Relaxed structures from a DFT study of the reaction O-SiH3* + N2O → O-SiH2(OH)* + N2 (oxidant's insertion; following O-H* + SiH3(NiPr2) → O-SiH3* + HNiPr2; the grafted Si is bonded to one O of the surface) on α-cristobalite SiO2(101) with 4.9 single silanols per nm²

They can include metastable forms and reference structures, such as a clean host or a free molecule. Learned potentials proposed many of the starting structures, and made any amorphous part.

A slab (H18N2O65Si33), relaxed in r2SCAN+rVV10 with the first 40 atoms held:
118
Lattice="12.8567 0 0 -2.0524 12.6918 0 0 0 25" pbc="T T F"
H 7.08 2.814 6
H 3.353 5.987 6
H -0.375 9.16 6
H 8.755 12.333 6
H 1.73 0.184 6.474
H 10.859 3.357 6.474
H 7.132 6.53 6.474
H 3.405 9.703 6.474
O 5.86 1.102 7.332
O 2.133 4.275 7.332
O 11.262 7.448 7.332
O 7.535 10.621 7.332
Si 6.589 2.542 7.355
Si 2.862 5.715 7.355
Si -0.866 8.888 7.355
Si 8.264 12.061 7.355
Si 2.254 0.295 7.843
O 9.267 0.518 7.774
Si 11.383 3.467 7.843
O 5.539 3.691 7.774
Si 7.656 6.64 7.843
O 1.812 6.864 7.774
Si 3.929 9.813 7.843
O 10.941 10.037 7.774
O 0 2.816 7.898
O 9.129 5.989 7.898
O 5.402 9.162 7.898
O 1.675 12.335 7.898
Si 5.232 0.017 8.345
O 2.383 1.84 8.29
Si 1.505 3.19 8.345
O 11.512 5.013 8.29
Si 10.634 6.363 8.345
O 7.785 8.186 8.29
Si 6.907 9.536 8.345
O 4.058 11.358 8.29
O 7.806 2.577 8.414
O 4.078 5.75 8.414
O 0.351 8.923 8.414
O 9.481 12.096 8.414
Si 10.775 11.237 8.85
Si 9.107 1.719 8.851
O 10.407 2.676 8.863
Si 5.379 4.894 8.851
O 6.681 5.848 8.863
Si 1.65 8.065 8.854
O 2.952 9.021 8.864
O -0.774 12.188 8.866
O 5.241 0.631 9.84
O 1.531 3.817 9.831
O 10.667 7.008 9.821
O 6.934 10.183 9.82
O 8.924 1.145 10.349
O 10.533 10.661 10.338
O 5.194 4.327 10.351
O 1.462 7.494 10.355
O 0.101 2.125 11.244
O 9.229 5.326 11.225
O 5.476 8.516 11.221
Si 4.598 0.396 11.302
Si 0.87 3.551 11.274
Si 10.004 6.748 11.262
Si 6.266 9.93 11.261
O 1.735 11.683 11.291
O -0.157 4.751 11.615
O 8.972 7.939 11.604
O 5.253 11.134 11.609
O 3.606 1.622 11.652
Si 9.41 1.35 11.88
Si 5.685 4.545 11.879
Si 1.938 7.685 11.893
Si 11.047 10.83 11.862
O -0.343 10.18 12.006
O 10.878 0.728 12.12
O 7.154 3.923 12.113
O 3.418 7.089 12.124
O 9.531 2.915 12.264
O 5.808 6.111 12.258
O 2.036 9.246 12.301
O -1.664 12.387 12.27
O 5.762 0.392 12.422
Si 12.427 1.084 12.377
O 2.024 3.571 12.408
Si 8.7 4.293 12.361
O 11.164 6.76 12.388
Si 4.961 7.481 12.364
O 7.429 9.934 12.385
Si 1.171 10.607 12.363
Si 8.739 9.062 12.75
O 8.349 0.588 12.829
Si 3.377 2.766 12.778
O 4.634 3.778 12.835
Si -0.38 5.886 12.751
O 0.899 6.874 12.833
O 10.018 10.049 12.837
Si 5.05 12.247 12.773
O -0.213 1.764 13.842
O 8.904 4.976 13.83
O 5.169 8.184 13.822
O 1.269 11.269 13.823
H 0.671 1.682 14.221
O 3.064 2.12 14.237
H 9.797 4.908 14.196
O -0.737 5.182 14.174
H 6.071 8.159 14.171
O 8.381 8.34 14.164
O 4.869 11.538 14.218
H 8.739 7.459 14.316
H 4.939 10.578 14.258
H -0.347 4.321 14.357
H 3.764 1.633 14.684
O 6.65 2.101 14.952
N 7.78 2.141 15.294
Si 1.707 11.282 15.397
N 8.858 2.182 15.61
H 2.64 10.174 15.696
H 2.355 12.585 15.693
H 0.487 11.155 16.228

A slab (H18N2O65Si33), relaxed in r2SCAN+rVV10 with the first 40 atoms held:
118
Lattice="12.8567 0 0 -2.0524 12.6918 0 0 0 25" pbc="T T F"
H 7.08 2.814 6
H 3.353 5.987 6
H -0.375 9.16 6
H 8.755 12.333 6
H 1.73 0.184 6.474
H 10.859 3.357 6.474
H 7.132 6.53 6.474
H 3.405 9.703 6.474
O 5.86 1.102 7.332
O 2.133 4.275 7.332
O 11.262 7.448 7.332
O 7.535 10.621 7.332
Si 6.589 2.542 7.355
Si 2.862 5.715 7.355
Si -0.866 8.888 7.355
Si 8.264 12.061 7.355
Si 2.254 0.295 7.843
O 9.267 0.518 7.774
Si 11.383 3.467 7.843
O 5.539 3.691 7.774
Si 7.656 6.64 7.843
O 1.812 6.864 7.774
Si 3.929 9.813 7.843
O 10.941 10.037 7.774
O 0 2.816 7.898
O 9.129 5.989 7.898
O 5.402 9.162 7.898
O 1.675 12.335 7.898
Si 5.232 0.017 8.345
O 2.383 1.84 8.29
Si 1.505 3.19 8.345
O 11.512 5.013 8.29
Si 10.634 6.363 8.345
O 7.785 8.186 8.29
Si 6.907 9.536 8.345
O 4.058 11.358 8.29
O 7.806 2.577 8.414
O 4.078 5.75 8.414
O 0.351 8.923 8.414
O 9.481 12.096 8.414
Si 10.775 11.237 8.848
Si 9.107 1.72 8.853
O 10.408 2.677 8.863
Si 5.379 4.894 8.853
O 6.681 5.849 8.862
Si 1.65 8.065 8.852
O 2.951 9.021 8.864
O -0.774 12.187 8.866
O 5.234 0.627 9.843
O 1.531 3.826 9.826
O 10.669 7.011 9.819
O 6.934 10.184 9.82
O 1.458 7.485 10.349
O 10.53 10.658 10.335
O 8.932 1.149 10.353
O 5.202 4.332 10.357
O 0.117 2.129 11.244
O 9.228 5.328 11.218
O 5.47 8.523 11.221
Si 4.607 0.414 11.315
Si 0.874 3.561 11.27
Si 10.001 6.749 11.258
Si 6.267 9.934 11.262
O 1.736 11.705 11.334
O -0.161 4.755 11.609
O 8.972 7.942 11.599
O 5.256 11.14 11.609
O 3.618 1.644 11.659
Si 9.42 1.358 11.885
Si 5.692 4.555 11.886
Si 1.937 7.679 11.883
Si 11.047 10.828 11.857
O -0.343 10.174 11.997
O 10.891 0.741 12.124
O 7.159 3.936 12.131
O 3.417 7.083 12.115
O 9.54 2.924 12.263
O 5.812 6.123 12.261
O 2.038 9.242 12.282
O -1.656 12.385 12.262
O 5.786 0.416 12.419
Si 12.444 1.086 12.376
O 2.031 3.598 12.397
Si 8.709 4.302 12.367
O 11.163 6.764 12.385
Si 4.956 7.487 12.362
O 7.429 9.933 12.385
Si 1.168 10.601 12.367
Si -0.382 5.89 12.745
Si 8.741 9.061 12.749
O 8.368 0.588 12.835
Si 3.376 2.787 12.784
O 4.64 3.793 12.847
O 0.898 6.876 12.831
O 10.019 10.051 12.836
Si 5.065 12.257 12.772
O -0.182 1.757 13.843
O 8.937 5.002 13.823
O 5.147 8.194 13.82
O 1.27 11.21 13.858
H 0.713 1.693 14.2
O 3.041 2.147 14.237
H 9.842 4.956 14.165
O -0.741 5.185 14.169
H 6.045 8.177 14.179
O 8.392 8.334 14.163
H 4.884 10.582 14.245
O 4.885 11.545 14.217
H 8.724 7.439 14.293
H -0.334 4.332 14.357
H 3.768 1.756 14.735
Si 1.359 10.676 15.408
H 2.627 9.941 15.628
N 5.522 1.19 15.696
H 0.209 9.792 15.71
H 1.312 11.867 16.288
N 6.018 0.464 16.399
O 4.479 12.406 17.139

A slab (H18N2O65Si33), relaxed in r2SCAN+rVV10 with the first 40 atoms held:
118
Lattice="12.8567 0 0 -2.0524 12.6918 0 0 0 25" pbc="T T F"
H 7.08 2.814 6
H 3.353 5.987 6
H -0.375 9.16 6
H 8.755 12.333 6
H 1.73 0.184 6.474
H 10.859 3.357 6.474
H 7.132 6.53 6.474
H 3.405 9.703 6.474
O 5.86 1.102 7.332
O 2.133 4.275 7.332
O 11.262 7.448 7.332
O 7.535 10.621 7.332
Si 6.589 2.542 7.355
Si 2.862 5.715 7.355
Si -0.866 8.888 7.355
Si 8.264 12.061 7.355
Si 2.254 0.295 7.843
O 9.267 0.518 7.774
Si 11.383 3.467 7.843
O 5.539 3.691 7.774
Si 7.656 6.64 7.843
O 1.812 6.864 7.774
Si 3.929 9.813 7.843
O 10.941 10.037 7.774
O 0 2.816 7.898
O 9.129 5.989 7.898
O 5.402 9.162 7.898
O 1.675 12.335 7.898
Si 5.232 0.017 8.345
O 2.383 1.84 8.29
Si 1.505 3.19 8.345
O 11.512 5.013 8.29
Si 10.634 6.363 8.345
O 7.785 8.186 8.29
Si 6.907 9.536 8.345
O 4.058 11.358 8.29
O 7.806 2.577 8.414
O 4.078 5.75 8.414
O 0.351 8.923 8.414
O 9.481 12.096 8.414
Si 5.379 4.891 8.849
Si 10.776 11.237 8.849
Si 9.108 1.72 8.851
O 10.408 2.677 8.862
O 6.679 5.849 8.863
Si 1.651 8.065 8.855
O 2.952 9.022 8.863
O -0.774 12.188 8.866
O 5.238 0.639 9.836
O 1.532 3.831 9.824
O 10.67 7.015 9.817
O 6.912 10.176 9.827
O 5.199 4.29 10.336
O 10.537 10.663 10.339
O 8.935 1.15 10.351
O 1.473 7.492 10.357
O 0.115 2.14 11.243
O 9.204 5.35 11.21
Si 4.595 0.417 11.298
Si 0.87 3.573 11.267
Si 9.992 6.763 11.252
O 5.447 8.556 11.276
Si 6.254 9.96 11.282
O 1.751 11.694 11.305
O 3.586 1.634 11.639
O -0.165 4.767 11.603
O 8.971 7.967 11.585
O 5.271 11.187 11.638
Si 9.428 1.376 11.878
Si 5.691 4.531 11.86
Si 1.94 7.687 11.898
Si 11.055 10.84 11.861
O -0.334 10.192 12.008
O 10.893 0.75 12.127
O 7.159 3.917 12.12
O 9.557 2.946 12.237
O 5.81 6.106 12.179
O 3.412 7.08 12.154
O 2.039 9.249 12.297
O -1.654 12.398 12.262
O 5.763 0.454 12.415
Si 12.444 1.098 12.376
O 2.027 3.61 12.396
Si 8.703 4.309 12.354
O 11.148 6.77 12.384
Si 4.961 7.465 12.379
O 7.43 9.957 12.396
Si 1.182 10.612 12.368
Si -0.392 5.899 12.742
Si 8.742 9.078 12.742
O 8.371 0.627 12.837
Si 3.366 2.782 12.763
O 4.64 3.774 12.829
O 0.884 6.887 12.832
O 10.022 10.063 12.838
Si 5.05 12.315 12.786
O -0.184 1.772 13.842
O 8.925 5.005 13.813
O 1.277 11.269 13.831
O 5.211 8.055 13.872
H 6.142 8.168 14.116
O 8.386 8.338 14.149
H 0.716 1.726 14.191
O 3.023 2.133 14.216
H 9.828 4.958 14.158
O -0.754 5.188 14.162
O 4.747 11.676 14.236
H -0.351 4.332 14.346
H 8.723 7.444 14.278
H 3.681 1.578 14.648
H 5.341 11.037 14.641
Si 1.693 11.3 15.408
H 2.662 10.232 15.733
H 2.283 12.63 15.706
O 5.936 9.758 16.185
H 0.468 11.134 16.224
N 5.176 8.981 16.654
N 4.465 8.241 17.11

A slab (H18N2O65Si33), relaxed in r2SCAN+rVV10 with the first 40 atoms held:
118
Lattice="12.8567 0 0 -2.0524 12.6918 0 0 0 25" pbc="T T F"
H 7.08 2.814 6
H 3.353 5.987 6
H -0.375 9.16 6
H 8.755 12.333 6
H 1.73 0.184 6.474
H 10.859 3.357 6.474
H 7.132 6.53 6.474
H 3.405 9.703 6.474
O 5.86 1.102 7.332
O 2.133 4.275 7.332
O 11.262 7.448 7.332
O 7.535 10.621 7.332
Si 6.589 2.542 7.355
Si 2.862 5.715 7.355
Si -0.866 8.888 7.355
Si 8.264 12.061 7.355
Si 2.254 0.294 7.843
O 9.266 0.518 7.774
Si 11.383 3.467 7.843
O 5.539 3.691 7.774
Si 7.656 6.64 7.843
O 1.812 6.864 7.774
Si 3.929 9.813 7.843
O 10.942 10.037 7.774
O 0 2.816 7.898
O 9.129 5.989 7.898
O 5.402 9.162 7.898
O 1.675 12.335 7.898
Si 5.232 0.017 8.345
O 2.383 1.84 8.29
Si 1.505 3.19 8.345
O 11.512 5.013 8.29
Si 10.634 6.363 8.345
O 7.785 8.186 8.29
Si 6.907 9.536 8.345
O 4.058 11.358 8.29
O 7.806 2.577 8.414
O 4.078 5.75 8.414
O 0.351 8.923 8.414
O 9.48 12.096 8.414
Si 5.38 4.894 8.85
Si 10.775 11.237 8.85
Si 9.107 1.719 8.852
O 10.408 2.676 8.863
O 6.681 5.85 8.863
Si 1.65 8.065 8.854
O 2.952 9.021 8.864
O -0.775 12.188 8.866
O 5.238 0.632 9.84
O 1.53 3.811 9.834
O 10.666 7.008 9.821
O 6.935 10.185 9.819
O 10.531 10.66 10.337
O 8.924 1.149 10.352
O 5.202 4.327 10.351
O 1.463 7.491 10.353
O 9.213 5.334 11.224
O 5.466 8.526 11.218
Si 4.59 0.405 11.301
O 0.081 2.133 11.25
Si 0.864 3.551 11.277
Si 9.997 6.751 11.261
Si 6.264 9.936 11.258
O 1.718 11.698 11.292
O 3.608 1.641 11.647
O -0.154 4.761 11.612
O 8.97 7.948 11.599
O 5.253 11.144 11.602
Si 9.402 1.36 11.886
Si 5.684 4.557 11.879
Si 1.936 7.692 11.89
Si 11.042 10.833 11.862
O -0.349 10.182 12.013
O 10.865 0.731 12.134
O 7.147 3.928 12.138
O 3.415 7.095 12.13
O 5.811 6.124 12.248
O 9.529 2.926 12.261
O 2.035 9.255 12.286
O -1.671 12.391 12.265
O 5.754 0.394 12.42
Si 12.417 1.086 12.381
O 2.01 3.562 12.419
Si 8.697 4.303 12.367
O 11.157 6.761 12.388
Si 4.958 7.49 12.362
O 7.423 9.938 12.385
Si 1.166 10.614 12.362
Si -0.382 5.895 12.749
Si 8.734 9.066 12.748
O 8.33 0.608 12.83
Si 3.377 2.776 12.782
O 4.623 3.804 12.832
O 0.893 6.887 12.832
O 10.011 10.055 12.838
Si 5.044 12.251 12.769
O -0.218 1.756 13.85
O 8.91 4.995 13.83
O 5.172 8.19 13.821
O 1.277 11.267 13.826
H 0.662 1.657 14.233
O 3.102 2.125 14.244
H 9.799 4.915 14.201
O -0.736 5.19 14.174
H 6.078 8.173 14.162
O 8.374 8.339 14.16
O 4.87 11.547 14.216
H 8.73 7.456 14.307
H 4.92 10.585 14.259
H -0.321 4.343 14.368
H 3.864 1.784 14.723
N 6.266 2.053 15.114
N 7.374 2.137 15.295
Si 1.681 11.13 15.405
O 8.531 2.226 15.485
H 2.641 10.02 15.601
H 2.279 12.41 15.849
H 0.452 10.869 16.191

A slab (H18O64Si33), relaxed in r2SCAN+rVV10 with the first 40 atoms held:
115
Lattice="12.8567 0 0 -2.0524 12.6918 0 0 0 25" pbc="T T F"
H 7.08 2.814 6
H 3.353 5.987 6
H -0.375 9.16 6
H 8.755 12.333 6
H 1.73 0.184 6.474
H 10.859 3.357 6.474
H 7.132 6.53 6.474
H 3.405 9.703 6.474
O 5.86 1.102 7.332
O 2.133 4.275 7.332
O 11.262 7.448 7.332
O 7.535 10.621 7.332
Si 6.589 2.542 7.355
Si 2.862 5.715 7.355
Si -0.866 8.888 7.355
Si 8.264 12.061 7.355
Si 2.254 0.294 7.843
O 9.266 0.518 7.774
Si 11.383 3.467 7.843
O 5.539 3.691 7.774
Si 7.656 6.64 7.843
O 1.812 6.864 7.774
Si 3.929 9.813 7.843
O 10.942 10.037 7.774
O 0 2.816 7.898
O 9.129 5.989 7.898
O 5.402 9.162 7.898
O 1.675 12.335 7.898
Si 5.232 0.017 8.345
O 2.383 1.84 8.29
Si 1.505 3.19 8.345
O 11.512 5.013 8.29
Si 10.634 6.363 8.345
O 7.785 8.186 8.29
Si 6.907 9.536 8.345
O 4.058 11.358 8.29
O 7.806 2.577 8.414
O 4.078 5.75 8.414
O 0.351 8.923 8.414
O 9.48 12.096 8.414
Si 10.777 11.238 8.846
Si 9.108 1.72 8.85
O 10.408 2.676 8.864
Si 5.377 4.893 8.854
O 6.68 5.847 8.864
Si 1.647 8.065 8.851
O 2.953 9.017 8.866
O -0.773 12.19 8.865
O 5.259 0.628 9.844
O 1.546 3.835 9.821
O 10.645 7.008 9.824
O 6.941 10.159 9.831
O 8.939 1.135 10.347
O 1.422 7.493 10.344
O 10.553 10.662 10.334
O 5.185 4.328 10.355
O 0.137 2.122 11.212
Si 4.631 0.361 11.305
Si 0.893 3.553 11.263
O 9.237 5.339 11.268
Si 10.013 6.76 11.287
O 5.493 8.506 11.277
Si 6.303 9.908 11.286
O 1.802 11.632 11.279
O -0.144 4.734 11.62
O 5.287 11.122 11.618
O 3.617 1.561 11.676
O 8.998 7.957 11.658
Si 11.096 10.841 11.846
Si 9.456 1.356 11.866
Si 5.696 4.514 11.882
Si 1.948 7.641 11.866
O 3.425 7.013 12.001
O -0.3 10.169 11.98
O 10.924 0.728 12.101
O 7.166 3.883 12.074
O 9.565 2.918 12.24
O -1.596 12.401 12.239
O 5.805 6.071 12.3
O 2.076 9.196 12.308
Si 1.218 10.564 12.347
O 5.796 0.357 12.434
Si 12.475 1.084 12.35
O 2.058 3.563 12.385
Si 8.701 4.278 12.375
O 11.204 6.763 12.379
Si 4.943 7.432 12.365
O 7.463 9.922 12.408
O 8.413 0.579 12.832
Si 3.385 2.731 12.774
O 4.665 3.713 12.838
Si -0.362 5.871 12.756
O 0.932 6.84 12.836
Si 8.804 9.095 12.803
O 10.067 10.1 12.839
Si 5.111 12.251 12.763
O -0.167 1.767 13.816
O 1.323 11.236 13.806
O 8.822 4.905 13.864
O 5.126 8.027 13.865
H 4.859 8.936 14.04
H 0.731 1.724 14.171
O 3.024 2.1 14.232
H 9.708 5.083 14.203
O -0.711 5.167 14.18
O 4.939 11.503 14.203
H -0.397 4.268 14.317
O 8.677 8.472 14.286
H 7.958 7.854 14.448
H 3.667 1.525 14.657
H 5.603 11.687 14.872
Si 1.69 11.221 15.394
H 2.633 10.127 15.716
H 2.312 12.53 15.728
H 0.447 11.072 16.184

A slab (H18O65Si33), relaxed in r2SCAN+rVV10 with the first 40 atoms held:
116
Lattice="12.8567 0 0 -2.0524 12.6918 0 0 0 25" pbc="T T F"
H 7.08 2.814 6
H 3.353 5.987 6
H -0.375 9.16 6
H 8.755 12.333 6
H 1.73 0.184 6.474
H 10.859 3.357 6.474
H 7.132 6.53 6.474
H 3.405 9.703 6.474
O 5.86 1.102 7.332
O 2.133 4.275 7.332
O 11.262 7.448 7.332
O 7.535 10.621 7.332
Si 6.589 2.542 7.355
Si 2.862 5.715 7.355
Si -0.866 8.888 7.355
Si 8.264 12.061 7.355
Si 2.254 0.295 7.843
O 9.267 0.518 7.774
Si 11.383 3.467 7.843
O 5.539 3.691 7.774
Si 7.656 6.64 7.843
O 1.812 6.864 7.774
Si 3.929 9.813 7.843
O 10.941 10.037 7.774
O 0 2.816 7.898
O 9.129 5.989 7.898
O 5.402 9.162 7.898
O 1.675 12.335 7.898
Si 5.232 0.017 8.345
O 2.383 1.84 8.29
Si 1.505 3.19 8.345
O 11.512 5.013 8.29
Si 10.634 6.363 8.345
O 7.785 8.186 8.29
Si 6.907 9.536 8.345
O 4.058 11.358 8.29
O 7.806 2.577 8.414
O 4.078 5.75 8.414
O 0.351 8.923 8.414
O 9.481 12.096 8.414
Si 9.11 1.722 8.847
Si 1.647 8.063 8.847
O 10.409 2.68 8.861
Si 5.379 4.893 8.852
O 6.679 5.85 8.863
O 2.951 9.018 8.867
Si 10.776 11.237 8.851
O -0.772 12.187 8.865
O 1.544 3.837 9.82
O 10.682 7.02 9.814
O 6.893 10.167 9.834
O 5.25 0.607 9.851
O 8.95 1.153 10.345
O 1.43 7.459 10.329
O 10.541 10.67 10.345
O 5.201 4.318 10.351
O 0.171 2.106 11.222
O 9.201 5.36 11.187
Si 10.005 6.763 11.248
Si 4.635 0.396 11.328
Si 0.894 3.553 11.262
O 5.456 8.557 11.324
Si 6.269 9.964 11.309
O 1.765 11.686 11.369
O 3.63 1.623 11.647
O -0.167 4.721 11.606
O 8.994 7.968 11.587
O 5.29 11.184 11.694
Si 9.456 1.399 11.864
Si 5.703 4.535 11.877
Si 1.923 7.628 11.857
Si 11.064 10.831 11.867
O -0.325 10.173 11.996
O 10.92 0.766 12.106
O 7.174 3.922 12.112
O 3.401 7.015 12.057
O 9.594 2.972 12.21
O 5.817 6.108 12.239
Si 8.719 4.319 12.338
O 2.049 9.19 12.257
O -1.637 12.384 12.287
Si 12.472 1.093 12.369
O 2.058 3.607 12.385
O 11.162 6.742 12.378
Si 4.922 7.442 12.366
O 7.463 9.948 12.396
Si 1.193 10.56 12.371
O 5.789 0.419 12.455
Si -0.392 5.855 12.742
O 8.394 0.683 12.827
Si 3.388 2.771 12.764
O 4.658 3.768 12.844
O 0.893 6.837 12.822
Si 8.763 9.065 12.758
Si 5.113 12.328 12.847
O 10.046 10.049 12.85
O -0.16 1.8 13.822
O 8.936 5.023 13.794
O 4.983 8.034 13.892
O 1.33 11.076 13.904
H 0.737 1.748 14.179
O 3.027 2.112 14.209
H 9.833 4.964 14.154
O -0.747 5.144 14.162
H 8.706 7.396 14.249
O 8.427 8.315 14.16
H -0.41 4.251 14.304
H 5.86 8.224 14.251
O 5.082 11.758 14.339
H 3.63 1.459 14.573
H 4.437 11.094 14.651
H 3.73 9.096 14.753
O 3.362 9.87 15.216
Si 1.763 10.221 15.244
H 0.963 8.978 15.31
H 1.552 11.115 16.394

A slab (H18O65Si33), relaxed in r2SCAN+rVV10 with the first 40 atoms held:
116
Lattice="12.8567 0 0 -2.0524 12.6918 0 0 0 25" pbc="T T F"
H 7.08 2.814 6
H 3.353 5.987 6
H -0.375 9.16 6
H 8.755 12.333 6
H 1.73 0.184 6.474
H 10.859 3.357 6.474
H 7.132 6.53 6.474
H 3.405 9.703 6.474
O 5.86 1.102 7.332
O 2.133 4.275 7.332
O 11.262 7.448 7.332
O 7.535 10.621 7.332
Si 6.589 2.542 7.355
Si 2.862 5.715 7.355
Si -0.866 8.888 7.355
Si 8.264 12.061 7.355
Si 2.254 0.295 7.843
O 9.267 0.518 7.774
Si 11.383 3.467 7.843
O 5.539 3.691 7.774
Si 7.656 6.64 7.843
O 1.812 6.864 7.774
Si 3.929 9.813 7.843
O 10.941 10.037 7.774
O 0 2.816 7.898
O 9.129 5.989 7.898
O 5.402 9.162 7.898
O 1.675 12.335 7.898
Si 5.232 0.017 8.345
O 2.383 1.84 8.29
Si 1.505 3.19 8.345
O 11.512 5.013 8.29
Si 10.634 6.363 8.345
O 7.785 8.186 8.29
Si 6.907 9.536 8.345
O 4.058 11.358 8.29
O 7.806 2.577 8.414
O 4.078 5.75 8.414
O 0.351 8.923 8.414
O 9.481 12.096 8.414
Si 9.11 1.723 8.842
Si 1.646 8.061 8.846
Si 10.778 11.238 8.847
O 10.408 2.68 8.862
Si 5.377 4.892 8.853
O 6.679 5.848 8.862
O 2.949 9.02 8.866
O -0.772 12.189 8.864
O 1.554 3.851 9.813
O 10.654 7.019 9.818
O 6.903 10.153 9.84
O 5.259 0.613 9.852
O 8.959 1.133 10.337
O 5.196 4.306 10.347
O 1.422 7.447 10.321
O 10.555 10.668 10.338
O 0.186 2.132 11.213
Si 4.645 0.391 11.326
Si 0.914 3.577 11.261
O 9.216 5.388 11.262
Si 10.019 6.791 11.282
Si 6.303 9.928 11.322
O 5.483 8.538 11.355
O 1.806 11.673 11.367
O -0.142 4.739 11.619
O 9.023 8.003 11.649
O 3.643 1.607 11.672
O 5.316 11.162 11.694
Si 9.509 1.4 11.834
Si 1.963 7.61 11.835
Si -1.741 10.849 11.844
Si 5.727 4.519 11.865
O 3.435 6.977 11.985
O -0.285 10.166 11.964
O 10.964 0.753 12.081
O 7.191 3.87 12.058
O 9.628 2.968 12.168
O 5.855 6.083 12.232
O 2.098 9.176 12.219
O -1.561 12.408 12.232
Si 12.517 1.095 12.346
O 5.82 0.412 12.448
O 2.084 3.613 12.376
Si 8.72 4.296 12.354
O 11.21 6.775 12.375
Si 4.943 7.408 12.395
O 7.493 9.962 12.412
Si 1.233 10.532 12.357
O 8.459 0.667 12.821
Si 3.406 2.776 12.77
O 4.692 3.748 12.846
Si -0.358 5.88 12.753
O 0.942 6.844 12.828
Si 8.824 9.125 12.807
Si 5.155 12.349 12.775
O 10.095 10.122 12.855
O -0.133 1.772 13.815
O 8.842 4.882 13.857
O 5.096 7.907 13.919
O 1.356 11.046 13.89
H 0.765 1.736 14.171
O 3.03 2.135 14.221
H 9.724 5.081 14.194
O -0.71 5.183 14.178
H -0.382 4.29 14.327
H 4.422 8.478 14.335
O 8.685 8.489 14.284
O 5.038 11.76 14.307
H 7.912 7.946 14.465
H 3.658 1.537 14.633
H 5.847 11.831 14.821
H 4.05 10.497 14.875
O 3.418 9.777 15.088
Si 1.866 10.276 15.252
H 1.064 9.064 15.502
H 1.743 11.278 16.333

A slab (H18O65Si33), relaxed in r2SCAN+rVV10 with the first 40 atoms held:
116
Lattice="12.8567 0 0 -2.0524 12.6918 0 0 0 25" pbc="T T F"
H 7.08 2.814 6
H 3.353 5.987 6
H -0.375 9.16 6
H 8.755 12.333 6
H 1.73 0.184 6.474
H 10.859 3.357 6.474
H 7.132 6.53 6.474
H 3.405 9.703 6.474
O 5.86 1.102 7.332
O 2.133 4.275 7.332
O 11.262 7.448 7.332
O 7.535 10.621 7.332
Si 6.589 2.542 7.355
Si 2.862 5.715 7.355
Si -0.866 8.888 7.355
Si 8.264 12.061 7.355
Si 2.254 0.294 7.843
O 9.266 0.518 7.774
Si 11.383 3.467 7.843
O 5.539 3.691 7.774
Si 7.656 6.64 7.843
O 1.812 6.864 7.774
Si 3.929 9.813 7.843
O 10.942 10.037 7.774
O 0 2.816 7.898
O 9.129 5.989 7.898
O 5.402 9.162 7.898
O 1.675 12.335 7.898
Si 5.232 0.017 8.345
O 2.383 1.84 8.29
Si 1.505 3.19 8.345
O 11.512 5.013 8.29
Si 10.634 6.363 8.345
O 7.785 8.186 8.29
Si 6.907 9.536 8.345
O 4.058 11.358 8.29
O 7.806 2.577 8.414
O 4.078 5.75 8.414
O 0.351 8.923 8.414
O 9.48 12.096 8.414
Si 10.776 11.239 8.845
Si 9.108 1.719 8.852
O 10.408 2.676 8.863
Si 5.377 4.893 8.854
O 6.68 5.847 8.864
Si 1.648 8.065 8.851
O 2.952 9.019 8.866
O -0.772 12.188 8.866
O 5.257 0.635 9.837
O 1.553 3.829 9.825
O 10.65 7.003 9.826
O 6.935 10.164 9.831
O 8.939 1.134 10.348
O 1.431 7.497 10.349
O 10.538 10.664 10.332
O 5.184 4.329 10.355
O 0.147 2.114 11.213
Si 4.642 0.384 11.303
Si 0.902 3.545 11.267
O 9.246 5.328 11.269
Si 10.021 6.749 11.289
O 5.506 8.504 11.281
Si 6.317 9.906 11.295
O 1.834 11.641 11.309
O -0.136 4.726 11.621
O 3.609 1.569 11.661
O 9.007 7.946 11.66
O 5.304 11.111 11.661
Si 11.096 10.836 11.837
Si 9.454 1.346 11.871
Si 5.697 4.511 11.883
Si 1.955 7.64 11.872
O -0.292 10.171 11.935
O 3.434 7.022 12.015
O 10.927 0.723 12.094
O 7.167 3.88 12.07
O 9.566 2.909 12.243
O -1.595 12.392 12.244
Si 12.476 1.078 12.349
O 5.807 6.067 12.305
O 2.074 9.196 12.321
Si 1.215 10.56 12.335
O 5.821 0.421 12.408
O 2.057 3.556 12.401
Si 8.703 4.269 12.374
O 11.213 6.753 12.381
Si 4.956 7.435 12.373
O 7.485 9.913 12.406
O 8.416 0.57 12.837
Si 3.389 2.723 12.78
O 4.664 3.712 12.839
Si -0.352 5.862 12.758
O 0.939 6.836 12.839
Si 8.819 9.083 12.806
O 10.093 10.078 12.841
Si 5.099 12.26 12.777
O -0.164 1.762 13.815
O 1.253 11.213 13.817
O 8.819 4.896 13.864
O 5.149 8.032 13.872
H 4.948 8.959 14.04
H 0.739 1.729 14.159
O 3.061 2.062 14.229
H 9.702 5.09 14.2
O -0.69 5.157 14.183
O 4.869 11.504 14.199
H -0.408 4.242 14.297
O 8.694 8.455 14.288
H 7.939 7.886 14.463
H 3.679 1.409 14.589
H 4.338 11.987 14.846
Si 1.65 11.196 15.377
O 2.531 12.597 15.598
H 2.494 10.026 15.695
H 0.447 11.261 16.231
H 4.622 0.252 16.494
